Relaxed structures from a DFT study of Ru substituting for Al at the Σ3 (112)[1-10] symmetric tilt grain boundary in CsCl-type NiAl

They can include metastable forms and reference structures, such as a clean host or a free molecule. Learned potentials proposed many of the starting structures, and made any amorphous part.

A periodic cell (87 Al, 88 Ni and 1 Ru atoms), relaxed in r2SCAN with the first 24 atoms held:
176
Lattice="8.0999 4.9602 0 -8.0999 4.9602 0 0 0 25.9508" pbc="T T T"
Al -1.013 0.835 0
Ni -5.063 3.319 0
Ni -1.013 3.319 0
Ni 3.037 3.319 0
Al -5.063 5.794 0
Al -1.012 5.795 0
Al 3.037 5.795 0
Ni -1.012 8.279 0
Al -3.038 2.48 1.306
Al 1.012 2.48 1.306
Ni -7.088 4.926 1.26
Ni -3.038 4.926 1.26
Ni 1.012 4.926 1.26
Ni 5.063 4.926 1.26
Al -3.037 7.44 1.306
Al 1.012 7.44 1.306
Al -3.038 2.48 24.645
Al 1.012 2.48 24.645
Al -3.037 7.44 24.645
Al 1.012 7.44 24.645
Ni -7.088 4.926 24.691
Ni -3.038 4.926 24.691
Ni 1.012 4.926 24.691
Ni 5.063 4.926 24.691
Ni -1.014 1.645 2.353
Al -5.063 4.135 2.38
Al -1.012 4.135 2.381
Al 3.038 4.135 2.385
Ni -5.063 6.605 2.354
Ni -1.012 6.604 2.354
Ni 3.038 6.606 2.353
Al -1.013 9.095 2.386
Al 1.009 0.826 3.563
Ni -3.037 3.326 3.574
Ni 1.012 3.323 3.581
Ni 5.062 3.322 3.587
Al -3.038 5.788 3.562
Al 1.016 5.786 3.562
Al 5.062 5.785 3.562
Ni 1.014 8.284 3.58
Al -1.015 2.482 4.725
Al 3.036 2.482 4.727
Ni -5.065 4.965 4.725
Ni -1.011 4.965 4.725
Ni 3.04 4.964 4.741
Ni 7.084 4.964 4.741
Al -1.011 7.442 4.727
Al 3.04 7.442 4.725
Ni 1.005 1.67 5.884
Al -3.038 4.134 5.9
Al 1.014 4.139 5.912
Al 5.062 4.135 5.921
Ni -3.037 6.627 5.892
Ni 1.021 6.63 5.882
Ni 5.062 6.62 5.881
Al 1.011 9.099 5.911
Al -5.067 5.778 7.05
Al -1.007 5.778 7.049
Al -1.014 0.815 7.069
Ni -5.061 3.29 7.094
Ni -1.014 3.29 7.095
Ni 3.045 3.287 7.096
Al 3.039 5.775 7.069
Ni -1.019 8.246 7.095
Al -3.038 2.463 8.242
Al 1.006 2.48 8.248
Ni -7.075 4.95 8.244
Ni -3.037 4.934 8.193
Ni 1 4.95 8.245
Al 1.019 7.44 8.247
Ni 5.063 4.921 8.262
Al -3.038 7.393 8.301
Ni -1.014 1.652 9.391
Al 3.027 4.144 9.411
Al -5.019 4.168 9.423
Al -1.056 4.167 9.424
Ni -5.093 6.607 9.365
Ni -0.982 6.607 9.363
Ni 3.038 6.613 9.391
Al -1.001 9.103 9.41
Ni -3.037 5.79 10.525
Al 1.011 0.83 10.586
Ni -3.037 3.309 10.619
Ni 1.005 3.323 10.622
Ni 5.062 3.358 10.607
Al 1.014 5.79 10.586
Al 5.062 5.8 10.589
Ni 1.02 8.284 10.621
Al 3.055 2.457 11.631
Al -1.032 7.416 11.63
Al -1.013 2.478 11.668
Ni -5.066 4.972 11.71
Ni -1.008 4.972 11.711
Ni 3.033 5.003 11.711
Ni 7.093 5.002 11.71
Al 3.037 7.439 11.668
Ru -3.039 6.606 12.948
Ni 0.996 1.645 12.969
Al -3.037 4.113 12.952
Al 1.009 4.136 12.966
Al 5.062 4.159 12.977
Ni 1.024 6.605 12.968
Ni 5.06 6.61 12.979
Al 1.015 9.096 12.965
Ni -5.069 4.989 14.234
Ni -1.007 4.99 14.235
Ni 3.027 5.023 14.235
Ni 7.097 5.024 14.233
Al -1.014 2.496 14.285
Al 3.035 2.497 14.263
Al -1.011 7.458 14.262
Al 3.037 7.455 14.284
Ni -3.038 3.317 15.343
Ni 1.018 3.332 15.316
Ni 5.062 3.34 15.339
Ni 1.007 8.292 15.316
Al 1.017 0.841 15.361
Al -3.038 5.795 15.373
Al 1.007 5.802 15.361
Al 5.062 5.8 15.36
Al -5.066 4.144 16.538
Al -1.009 4.144 16.539
Al 3.033 4.144 16.533
Al -1.008 9.104 16.533
Ni -1.01 1.645 16.558
Ni -5.072 6.612 16.567
Ni -1.005 6.613 16.566
Ni 3.034 6.606 16.558
Al -3.038 2.479 17.706
Al 1.009 2.489 17.701
Ni 5.063 4.946 17.693
Ni -7.09 4.964 17.713
Ni -3.037 4.959 17.705
Ni 1.016 4.963 17.712
Al -3.037 7.442 17.701
Al 1.015 7.449 17.701
Al -1.017 0.828 18.886
Ni -5.061 3.301 18.859
Ni -1.013 3.302 18.859
Ni 3.036 3.302 18.862
Al -5.063 5.787 18.889
Al -1.012 5.787 18.888
Al 3.042 5.788 18.886
Ni -1.011 8.262 18.862
Al -3.037 4.148 20.04
Al 1.011 4.149 20.041
Al 5.062 4.15 20.037
Al 1.013 9.109 20.042
Ni 1.011 1.676 20.067
Ni -3.038 6.637 20.064
Ni 1.012 6.636 20.067
Ni 5.062 6.638 20.074
Al -1.013 2.491 21.225
Al 3.037 2.49 21.226
Ni -5.063 4.975 21.218
Ni -1.014 4.975 21.218
Ni 3.038 4.973 21.213
Ni 7.086 4.974 21.214
Al -1.013 7.45 21.226
Al 3.037 7.45 21.226
Al 1.012 0.83 22.39
Ni -3.038 3.329 22.372
Ni 1.013 3.326 22.369
Ni 5.063 3.327 22.368
Al -3.038 5.791 22.389
Al 1.013 5.79 22.389
Al 5.062 5.79 22.39
Ni 1.012 8.287 22.369
Ni -1.013 1.646 23.596
Al -5.064 4.138 23.568
Al -1.013 4.138 23.568
Al 3.037 4.138 23.567
Ni -5.063 6.608 23.596
Ni -1.012 6.607 23.596
Ni 3.037 6.607 23.596
Al -1.013 9.098 23.566

A periodic cell (88 Al and 88 Ni atoms), relaxed in r2SCAN with the first 24 atoms held:
176
Lattice="8.0999 4.9602 0 -8.0999 4.9602 0 0 0 25.9508" pbc="T T T"
Al -1.013 0.835 0
Ni -5.063 3.319 0
Ni -1.013 3.319 0
Ni 3.037 3.319 0
Al -5.063 5.794 0
Al -1.012 5.795 0
Al 3.037 5.795 0
Ni -1.012 8.279 0
Al -3.038 2.48 1.306
Al 1.012 2.48 1.306
Ni -7.088 4.926 1.26
Ni -3.038 4.926 1.26
Ni 1.012 4.926 1.26
Ni 5.063 4.926 1.26
Al -3.037 7.44 1.306
Al 1.012 7.44 1.306
Al -3.038 2.48 24.645
Al 1.012 2.48 24.645
Al -3.037 7.44 24.645
Al 1.012 7.44 24.645
Ni -7.088 4.926 24.691
Ni -3.038 4.926 24.691
Ni 1.012 4.926 24.691
Ni 5.063 4.926 24.691
Ni -1.015 1.647 2.349
Ni 3.038 6.608 2.349
Al -5.063 4.138 2.379
Al -1.012 4.138 2.379
Al 3.038 4.138 2.385
Ni -5.063 6.608 2.353
Ni -1.013 6.608 2.354
Al -1.013 9.098 2.385
Al 1.007 0.832 3.559
Ni -3.038 3.326 3.572
Ni 1.012 3.329 3.58
Ni 5.062 3.323 3.585
Al -3.038 5.792 3.561
Al 1.016 5.792 3.558
Al 5.062 5.787 3.558
Ni 1.013 8.289 3.58
Al -1.015 2.49 4.72
Al 3.035 2.491 4.726
Ni -5.07 4.975 4.721
Ni -1.006 4.975 4.722
Ni 3.041 4.973 4.738
Ni 7.083 4.972 4.739
Al -1.011 7.451 4.726
Al 3.04 7.451 4.72
Ni 1.002 1.681 5.876
Al -3.038 4.142 5.879
Al 5.062 4.14 5.915
Al 1.015 4.151 5.91
Ni -3.038 6.637 5.892
Ni 1.023 6.641 5.876
Ni 5.062 6.626 5.876
Al 1.009 9.112 5.91
Al -5.072 5.796 7.045
Al -1.004 5.796 7.045
Al -1.012 0.831 7.065
Ni -5.058 3.307 7.086
Ni -1.018 3.307 7.086
Ni 3.045 3.304 7.099
Al 3.036 5.791 7.065
Ni -1.02 8.264 7.099
Ni -3.038 4.944 8.134
Al -3.038 2.481 8.234
Al 0.995 2.502 8.236
Ni -7.074 4.974 8.243
Ni 0.998 4.973 8.243
Ni 5.062 4.951 8.232
Al 1.029 7.462 8.236
Al -3.038 7.41 8.318
Ni -1.024 1.674 9.392
Al -4.995 4.203 9.423
Al -1.082 4.203 9.423
Al 3.036 4.165 9.406
Ni -5.12 6.634 9.357
Ni -0.957 6.634 9.356
Ni 3.047 6.635 9.393
Al -1.012 9.125 9.406
Ni -3.038 5.806 10.454
Al 1.006 0.844 10.587
Ni -3.038 3.296 10.609
Ni 0.961 3.355 10.579
Al 1.017 5.804 10.587
Al 5.062 5.784 10.581
Ni 1.063 8.315 10.579
Ni 5.062 3.323 10.681
Al 2.95 2.535 11.598
Al -0.926 7.495 11.598
Al -1.016 2.497 11.667
Ni 3.031 5.012 11.72
Ni 7.093 5.012 11.721
Ni -5.014 5.053 11.722
Ni -1.062 5.053 11.721
Al 3.039 7.457 11.667
Al -3.038 6.42 12.766
Ni 0.991 1.661 12.97
Al -3.038 3.943 12.98
Al 5.062 4.15 12.989
Al 0.961 4.152 12.961
Ni 1.03 6.62 12.97
Ni 5.06 6.554 12.979
Al 1.062 9.113 12.961
Ni -5.004 5.017 14.242
Ni -1.073 5.016 14.242
Ni 3.026 4.988 14.234
Ni 7.097 4.989 14.235
Al -1.016 2.472 14.287
Al 2.985 2.511 14.275
Al 3.038 7.432 14.287
Al -0.962 7.471 14.275
Ni 0.992 3.329 15.331
Ni 5.061 3.293 15.319
Ni 1.03 8.289 15.332
Al 1.019 0.827 15.355
Ni -3.039 3.296 15.363
Al -3.038 5.767 15.447
Al 1.004 5.787 15.355
Al 5.061 5.77 15.372
Al -5.06 4.135 16.549
Al -1.018 4.135 16.549
Al 3.037 4.137 16.54
Ni -5.068 6.606 16.547
Ni -1.01 6.607 16.547
Al -1.014 9.097 16.54
Ni -1.016 1.638 16.559
Ni 3.038 6.598 16.559
Al -3.039 2.472 17.716
Al 1.01 2.483 17.701
Ni -7.084 4.963 17.707
Ni 1.008 4.963 17.707
Ni 5.062 4.954 17.725
Al -3.039 7.439 17.71
Al 1.013 7.444 17.701
Ni -3.039 4.941 17.757
Al -1.011 0.821 18.889
Ni -5.063 3.293 18.87
Ni -1.014 3.292 18.869
Ni 3.036 3.294 18.858
Al -5.067 5.785 18.889
Al -1.01 5.785 18.889
Al 3.033 5.781 18.889
Ni -1.012 8.254 18.857
Al 1.013 4.146 20.04
Al 5.062 4.136 20.045
Al 1.01 9.106 20.04
Ni 1.01 1.675 20.067
Al -3.039 4.135 20.059
Ni -3.038 6.622 20.073
Ni 1.013 6.635 20.067
Ni 5.061 6.62 20.073
Al -1.013 2.485 21.23
Al 3.036 2.486 21.226
Ni -5.066 4.971 21.221
Ni -1.011 4.971 21.221
Ni 3.037 4.97 21.219
Ni 7.085 4.971 21.219
Al -1.012 7.446 21.226
Al 3.036 7.445 21.23
Al 1.011 0.829 22.391
Ni -3.038 3.321 22.374
Ni 1.012 3.326 22.368
Ni 5.062 3.321 22.369
Al -3.038 5.786 22.394
Al 1.013 5.789 22.391
Al 5.062 5.785 22.394
Ni 1.012 8.286 22.368
Ni -1.013 1.645 23.599
Al -5.064 4.136 23.569
Al -1.013 4.136 23.569
Al 3.037 4.136 23.568
Ni -5.063 6.606 23.598
Ni -1.012 6.606 23.598
Ni 3.037 6.605 23.6
Al -1.013 9.096 23.568

A slab (87 Al, 88 Ni and 1 Ru atoms), relaxed in r2SCAN with the first 24 atoms held:
176
Lattice="8.0999 4.9602 0 -8.0999 4.9602 0 0 0 37.57" pbc="T T F"
Al -3.037 2.486 18.064
Al 1.013 2.486 18.064
Ni -7.087 4.933 18.107
Ni -3.037 4.933 18.107
Ni 1.013 4.933 18.107
Ni 5.063 4.933 18.107
Al -3.037 7.446 18.064
Al 1.013 7.446 18.064
Al -1.012 0.849 19.371
Ni -5.062 3.335 19.375
Ni -1.012 3.335 19.375
Ni 3.038 3.335 19.375
Al -5.062 5.809 19.371
Al -1.012 5.809 19.371
Al 3.038 5.809 19.371
Ni -1.012 8.295 19.375
Ni -7.087 4.955 20.629
Ni -3.037 4.955 20.629
Ni 1.013 4.955 20.629
Ni 5.063 4.955 20.629
Al -3.037 2.508 20.678
Al 1.013 2.507 20.678
Al -3.037 7.468 20.678
Al 1.013 7.468 20.678
Al -3.175 4.014 6.55
Al 0.98 4.058 6.48
Al 5.099 4.058 6.48
Ni 1.016 6.439 6.606
Ni 5.064 6.439 6.606
Al 1.153 8.974 6.551
Ni 0.99 1.54 6.66
Ni -3.011 6.501 6.66
Ru 3.039 7.48 7.436
Al -1.041 2.434 7.513
Al 3.039 2.502 7.473
Ni 3.039 4.952 7.525
Al -0.98 7.394 7.514
Ni -1.05 4.925 7.591
Ni 7.127 4.926 7.591
Ni -5.06 5.067 7.658
Ni 0.991 3.284 8.798
Ni 5.085 3.284 8.797
Al 1.034 5.783 8.804
Al 5.043 5.784 8.803
Al 1.001 0.806 8.857
Ni -2.979 3.296 8.876
Al -3.023 5.766 8.857
Ni 0.955 8.255 8.877
Al -5.062 4.12 9.901
Al -0.997 4.145 9.947
Al 3.039 4.149 9.898
Ni -5.061 6.648 9.929
Ni 3.039 6.652 9.924
Al -1.026 9.105 9.947
Ni -1.019 1.669 9.963
Ni -1.004 6.63 9.963
Al 1.015 2.476 11.132
Ni 1.018 4.95 11.121
Ni 5.06 4.952 11.121
Al -3.037 7.437 11.132
Al -3.04 2.471 11.153
Ni -7.089 4.948 11.155
Ni -3.033 4.948 11.155
Al 1.018 7.43 11.153
Al -1.017 0.82 12.299
Ni -5.061 3.316 12.28
Ni -1.006 3.295 12.291
Ni 3.039 3.305 12.254
Al -5.061 5.792 12.279
Al -1.005 5.78 12.299
Al 3.039 5.794 12.275
Ni -1.016 8.255 12.291
Ni 1.012 1.657 13.47
Al -3.033 4.136 13.47
Al 1.021 4.138 13.456
Al 5.058 4.138 13.456
Ni -3.035 6.617 13.469
Ni 1.013 6.619 13.488
Ni 5.064 6.619 13.488
Al 1.012 9.096 13.47
Al -1.008 2.479 14.646
Al 3.039 2.485 14.634
Ni -5.061 4.967 14.619
Ni -1.007 4.963 14.633
Ni 3.039 4.971 14.619
Ni 7.085 4.963 14.634
Al -1.014 7.439 14.646
Al 3.039 7.445 14.641
Al 1.015 0.829 15.805
Ni -3.034 3.324 15.79
Ni 1.017 3.325 15.784
Ni 5.062 3.324 15.784
Al -3.038 5.789 15.805
Al 1.016 5.787 15.809
Al 5.061 5.787 15.809
Ni 1.012 8.284 15.79
Ni -1.012 1.649 17.019
Al -5.062 4.144 16.981
Al -1.011 4.139 16.986
Al 3.039 4.142 16.981
Ni -5.062 6.614 17.014
Ni -1.012 6.609 17.019
Ni 3.038 6.615 17.018
Al -1.013 9.099 16.986
Ni -1.012 1.669 21.724
Ni -5.062 6.628 21.723
Ni -1.012 6.629 21.724
Ni 3.038 6.628 21.724
Al -5.062 4.159 21.758
Al -1.012 4.16 21.758
Al 3.038 4.159 21.757
Al -1.012 9.12 21.758
Al 1.013 0.849 22.933
Al -3.036 5.809 22.933
Al 1.013 5.809 22.933
Al 5.064 5.809 22.933
Ni -3.037 3.345 22.957
Ni 1.013 3.345 22.957
Ni 5.064 3.346 22.957
Ni 1.014 8.306 22.957
Al -1.011 2.502 24.09
Al 3.038 2.502 24.09
Ni -5.061 4.988 24.107
Ni -1.011 4.989 24.107
Ni 3.039 4.988 24.106
Ni 7.089 4.988 24.107
Al -1.011 7.462 24.09
Al 3.038 7.462 24.09
Ni 1.013 1.687 25.272
Al -3.037 4.166 25.287
Al 1.014 4.166 25.287
Al 5.063 4.166 25.287
Ni -3.036 6.647 25.272
Ni 1.013 6.647 25.272
Ni 5.063 6.647 25.272
Al 1.014 9.127 25.287
Al -1.012 0.846 26.435
Ni -5.062 3.311 26.432
Ni -1.011 3.312 26.431
Ni 3.038 3.312 26.431
Al -5.062 5.806 26.434
Al -1.012 5.806 26.435
Al 3.038 5.806 26.434
Ni -1.012 8.272 26.432
Al -3.037 2.518 27.634
Al 1.013 2.518 27.634
Ni -7.086 5.016 27.627
Ni -3.037 5.016 27.627
Ni 1.013 5.016 27.627
Ni 5.064 5.016 27.627
Al -3.037 7.479 27.634
Al 1.013 7.479 27.634
Al -5.062 4.142 28.731
Al -1.012 4.142 28.731
Al 3.038 4.142 28.731
Al -1.012 9.102 28.731
Ni -1.012 1.662 28.764
Ni -5.062 6.623 28.764
Ni -1.012 6.623 28.764
Ni 3.038 6.623 28.764
Ni -3.038 3.355 29.967
Ni 1.012 3.355 29.967
Ni 5.062 3.355 29.967
Ni 1.012 8.315 29.967
Al 1.013 0.854 30.069
Al -3.037 5.814 30.069
Al 1.013 5.814 30.068
Al 5.063 5.814 30.068
Ni -5.062 4.91 30.919
Ni -1.012 4.91 30.919
Ni 3.038 4.91 30.918
Ni 7.088 4.91 30.919
Al -1.013 2.479 31.068
Al 3.037 2.479 31.068
Al -1.013 7.439 31.068
Al 3.037 7.439 31.068

A slab (87 Al, 88 Ni and 1 Ru atoms), relaxed in r2SCAN with the first 24 atoms held:
176
Lattice="8.0999 4.9602 0 -8.0999 4.9602 0 0 0 37.57" pbc="T T F"
Al -3.037 2.486 18.064
Al 1.013 2.486 18.064
Ni -7.087 4.933 18.107
Ni -3.037 4.933 18.107
Ni 1.013 4.933 18.107
Ni 5.063 4.933 18.107
Al -3.037 7.446 18.064
Al 1.013 7.446 18.064
Al -1.012 0.849 19.371
Ni -5.062 3.335 19.375
Ni -1.012 3.335 19.375
Ni 3.038 3.335 19.375
Al -5.062 5.809 19.371
Al -1.012 5.809 19.371
Al 3.038 5.809 19.371
Ni -1.012 8.295 19.375
Ni -7.087 4.955 20.629
Ni -3.037 4.955 20.629
Ni 1.013 4.955 20.629
Ni 5.063 4.955 20.629
Al -3.037 2.508 20.678
Al 1.013 2.507 20.678
Al -3.037 7.468 20.678
Al 1.013 7.468 20.678
Al -3.039 4.106 6.504
Al 1.011 4.106 6.504
Al 5.061 4.106 6.504
Al 1.011 9.066 6.504
Ni 1.011 1.577 6.652
Ni -3.039 6.537 6.652
Ni 1.011 6.537 6.652
Ni 5.061 6.537 6.652
Al -1.013 2.482 7.502
Al 3.037 2.482 7.502
Al -1.013 7.442 7.502
Al 3.037 7.442 7.502
Ni -5.064 4.984 7.605
Ni -1.014 4.984 7.605
Ni 3.036 4.984 7.605
Ni 7.086 4.984 7.605
Al 1.012 0.809 8.84
Ni -3.038 3.289 8.805
Ni 1.012 3.289 8.805
Ni 5.062 3.289 8.805
Al -3.038 5.769 8.84
Al 1.012 5.769 8.84
Al 5.062 5.769 8.84
Ni 1.012 8.249 8.805
Ni -1.012 1.685 9.947
Al -5.063 4.148 9.936
Al -1.013 4.148 9.936
Al 3.037 4.148 9.936
Ni -5.062 6.645 9.946
Ni -1.012 6.644 9.947
Ni 3.038 6.644 9.946
Al -1.013 9.108 9.936
Al -3.038 2.474 11.136
Al 1.013 2.474 11.136
Ni -7.087 4.945 11.145
Ni -3.037 4.945 11.145
Ni 1.013 4.945 11.145
Ni 5.063 4.945 11.145
Al -3.037 7.434 11.136
Al 1.013 7.434 11.136
Al -1.012 0.831 12.292
Ni -5.062 3.305 12.28
Ni -1.012 3.304 12.279
Ni 3.038 3.305 12.28
Al -5.062 5.791 12.292
Al -1.012 5.791 12.292
Al 3.038 5.791 12.292
Ni -1.012 8.265 12.28
Ni 1.013 1.666 13.481
Al -3.037 4.141 13.466
Al 1.013 4.141 13.465
Al 5.063 4.141 13.466
Ni -3.037 6.626 13.481
Ni 1.013 6.626 13.481
Ni 5.063 6.626 13.481
Al 1.013 9.101 13.466
Al -1.012 2.484 14.645
Al 3.038 2.485 14.644
Ni -5.061 4.969 14.628
Ni -1.012 4.968 14.627
Ni 3.038 4.969 14.628
Ni 7.088 4.968 14.628
Al -1.012 7.444 14.645
Al 3.038 7.445 14.644
Al 1.013 0.83 15.806
Ni -3.037 3.326 15.788
Ni 1.014 3.326 15.789
Ni 5.063 3.326 15.788
Al -3.037 5.79 15.806
Al 1.012 5.79 15.806
Al 5.063 5.79 15.806
Ni 1.013 8.286 15.789
Ni -1.012 1.651 17.018
Al -5.062 4.141 16.985
Al -1.012 4.141 16.984
Al 3.038 4.141 16.985
Ni -5.062 6.611 17.017
Ni -1.012 6.611 17.019
Ni 3.038 6.611 17.017
Al -1.012 9.101 16.985
Ni -1.012 1.662 21.72
Al -1.012 4.154 21.745
Ni -5.064 6.633 21.725
Ni -1.012 6.623 21.717
Ni 3.041 6.634 21.725
Al -5.061 4.163 21.76
Al 3.037 4.163 21.759
Al -1.012 9.117 21.76
Al 1.013 0.848 22.937
Al -3.038 5.811 22.932
Al 1.014 5.811 22.933
Al 5.063 5.808 22.937
Ni -3.034 3.341 22.955
Ni 1.01 3.341 22.955
Ni 5.057 3.347 22.958
Ni 1.02 8.307 22.96
Al -1.012 2.483 24.086
Al 3.032 2.512 24.096
Ni -5.056 5.003 24.111
Ni -1.012 4.956 24.08
Ni 3.032 5.003 24.11
Ni 7.088 4.984 24.121
Al -1.012 7.447 24.066
Al 3.044 7.472 24.097
Ni 1 1.689 25.279
Al -3.038 4.169 25.279
Al 1.014 4.169 25.279
Al 5.059 4.174 25.293
Ni 5.076 6.649 25.28
Ni -3.046 6.656 25.274
Ni 1.022 6.657 25.275
Al 1.017 9.135 25.295
Ni -5.059 3.346 26.446
Ni -1.012 3.27 26.408
Ni 3.035 3.346 26.444
Al -5.051 5.844 26.431
Al -1.012 5.768 26.382
Al 3.026 5.844 26.43
Ni -1.014 8.194 26.36
Al -1.012 0.773 26.51
Al -3.039 2.552 27.637
Al 1.016 2.554 27.636
Ni -7.009 5.088 27.641
Ni -3.037 5.051 27.602
Ni 1.013 5.053 27.602
Ni 4.985 5.085 27.638
Al -2.989 7.559 27.668
Al 0.963 7.56 27.67
Al -1.012 4.135 28.71
Al -5.029 4.189 28.738
Al 3.005 4.189 28.737
Ni -1.015 6.518 28.677
Ru -1.011 9.093 28.739
Ni -1.009 1.724 28.782
Ni -5.045 6.677 28.759
Ni 3.021 6.677 28.758
Al 1.013 0.886 30.042
Ni -3.026 3.399 29.98
Ni 1.003 3.399 29.979
Ni 4.967 3.406 30.005
Al 5.065 5.846 30.038
Al 1.02 5.863 30.049
Ni 1.112 8.367 30.006
Al -3.042 5.862 30.051
Ni -5.039 4.958 30.931
Ni -1.01 4.96 30.885
Ni 3.018 4.958 30.929
Al -1.01 7.526 30.889
Ni 7.088 5.015 30.955
Al -1.011 2.528 31.099
Al 2.997 2.505 31.085
Al 3.08 7.466 31.084

A slab (87 Al, 88 Ni and 1 Ru atoms), relaxed in r2SCAN with the first 24 atoms held:
176
Lattice="8.0999 4.9602 0 -8.0999 4.9602 0 0 0 37.57" pbc="T T F"
Al -3.037 2.486 18.064
Al 1.013 2.486 18.064
Ni -7.087 4.933 18.107
Ni -3.037 4.933 18.107
Ni 1.013 4.933 18.107
Ni 5.063 4.933 18.107
Al -3.037 7.446 18.064
Al 1.013 7.446 18.064
Al -1.012 0.849 19.371
Ni -5.062 3.335 19.375
Ni -1.012 3.335 19.375
Ni 3.038 3.335 19.375
Al -5.062 5.809 19.371
Al -1.012 5.809 19.371
Al 3.038 5.809 19.371
Ni -1.012 8.295 19.375
Ni -7.087 4.955 20.629
Ni -3.037 4.955 20.629
Ni 1.013 4.955 20.629
Ni 5.063 4.955 20.629
Al -3.037 2.508 20.678
Al 1.013 2.507 20.678
Al -3.037 7.468 20.678
Al 1.013 7.468 20.678
Al -3.039 4.103 6.503
Al 1.011 4.103 6.503
Al 5.061 4.103 6.503
Al 1.011 9.063 6.503
Ni 1.011 1.573 6.651
Ni -3.039 6.534 6.651
Ni 1.011 6.534 6.651
Ni 5.061 6.534 6.651
Al -1.013 2.479 7.501
Al 3.037 2.479 7.501
Al -1.013 7.439 7.501
Al 3.037 7.439 7.501
Ni -5.064 4.981 7.604
Ni -1.014 4.981 7.604
Ni 3.036 4.981 7.604
Ni 7.086 4.981 7.604
Al 1.012 0.806 8.839
Ni -3.038 3.287 8.804
Ni 1.012 3.287 8.804
Ni 5.062 3.287 8.804
Al -3.038 5.767 8.839
Al 1.012 5.767 8.839
Al 5.062 5.767 8.839
Ni 1.012 8.247 8.805
Ni -1.012 1.682 9.946
Al -5.063 4.146 9.934
Al -1.013 4.146 9.935
Al 3.037 4.146 9.934
Ni -5.062 6.642 9.946
Ni -1.012 6.642 9.945
Ni 3.038 6.643 9.946
Al -1.013 9.106 9.934
Al -3.037 2.472 11.135
Al 1.013 2.472 11.135
Ni -7.087 4.942 11.144
Ni -3.037 4.943 11.144
Ni 1.013 4.942 11.144
Ni 5.063 4.942 11.144
Al -3.037 7.432 11.135
Al 1.013 7.432 11.135
Al -1.012 0.829 12.292
Ni -5.062 3.302 12.278
Ni -1.012 3.302 12.279
Ni 3.038 3.302 12.278
Al -5.062 5.789 12.291
Al -1.012 5.789 12.291
Al 3.038 5.789 12.291
Ni -1.012 8.262 12.278
Ni 1.013 1.665 13.48
Al -3.037 4.139 13.465
Al 1.013 4.139 13.465
Al 5.063 4.139 13.465
Ni -3.037 6.625 13.48
Ni 1.013 6.625 13.48
Ni 5.063 6.625 13.48
Al 1.013 9.1 13.465
Al -1.012 2.483 14.644
Al 3.038 2.484 14.644
Ni -5.062 4.968 14.627
Ni -1.012 4.967 14.628
Ni 3.038 4.968 14.627
Ni 7.088 4.968 14.628
Al -1.012 7.444 14.644
Al 3.038 7.444 14.644
Al 1.013 0.831 15.806
Ni -3.037 3.327 15.789
Ni 1.013 3.327 15.789
Ni 5.063 3.327 15.789
Al -3.037 5.791 15.806
Al 1.013 5.791 15.806
Al 5.063 5.791 15.806
Ni 1.013 8.287 15.789
Ni -1.012 1.651 17.017
Al -5.062 4.141 16.985
Al -1.012 4.141 16.985
Al 3.038 4.141 16.985
Ni -5.062 6.612 17.019
Ni -1.012 6.612 17.017
Ni 3.038 6.612 17.019
Al -1.012 9.101 16.985
Ni -1.012 1.668 21.718
Ni -5.063 6.629 21.726
Ni -1.012 6.629 21.724
Ni 3.04 6.63 21.727
Al -5.063 4.16 21.756
Al -1.012 4.159 21.755
Al 3.039 4.16 21.756
Al -1.012 9.119 21.759
Al 1.01 0.847 22.933
Al -3.037 5.81 22.934
Al 1.013 5.809 22.934
Al 5.066 5.808 22.933
Ni -3.039 3.346 22.955
Ni 1.015 3.346 22.956
Ni 5.064 3.345 22.959
Ni 1.012 8.304 22.959
Al -1.012 2.495 24.081
Al 3.036 2.503 24.093
Ni -5.066 4.99 24.104
Ni -1.012 4.978 24.104
Ni 3.042 4.99 24.104
Ni 7.088 4.979 24.115
Al -1.012 7.458 24.099
Al 3.041 7.464 24.093
Ni 1.009 1.682 25.268
Al -3.039 4.167 25.285
Al 1.015 4.167 25.285
Al 5.064 4.164 25.294
Ni 5.068 6.642 25.268
Ni -3.05 6.651 25.271
Ni 1.026 6.651 25.271
Al 1.012 9.124 25.293
Al -1.012 0.836 26.438
Ni -5.053 3.317 26.439
Ni -1.012 3.294 26.414
Ni 3.03 3.317 26.439
Al -5.074 5.807 26.436
Al -1.012 5.793 26.406
Al 3.049 5.807 26.436
Ni -1.012 8.275 26.46
Al -3.038 2.515 27.631
Al 1.014 2.515 27.631
Ni -7.107 5.009 27.642
Ni -3.057 5.014 27.631
Ni 1.032 5.014 27.631
Ni 5.082 5.008 27.643
Al -3.046 7.481 27.645
Al 1.021 7.481 27.644
Ni -1.013 1.665 28.75
Al -5.065 4.148 28.736
Al -1.012 4.13 28.705
Al 3.04 4.148 28.737
Ni -1.012 6.549 28.656
Ni -5.065 6.62 28.761
Ni 3.039 6.621 28.762
Al -1.013 9.037 28.792
Ni -3.023 3.386 29.955
Ni 0.998 3.386 29.955
Ni 5.033 3.443 30.018
Ni 1.042 8.402 30.017
Al 1.021 0.897 30.074
Al -2.981 5.906 30.085
Al 0.956 5.906 30.085
Al 5.054 5.857 30.075
Ni -1.012 4.859 30.908
Ni 7.088 4.947 30.938
Ni -5.021 4.978 30.9
Ni 2.996 4.978 30.9
Ru -1.013 7.421 31.007
Al -1.012 2.471 31.072
Al 3.037 2.533 31.064
Al 3.038 7.493 31.065
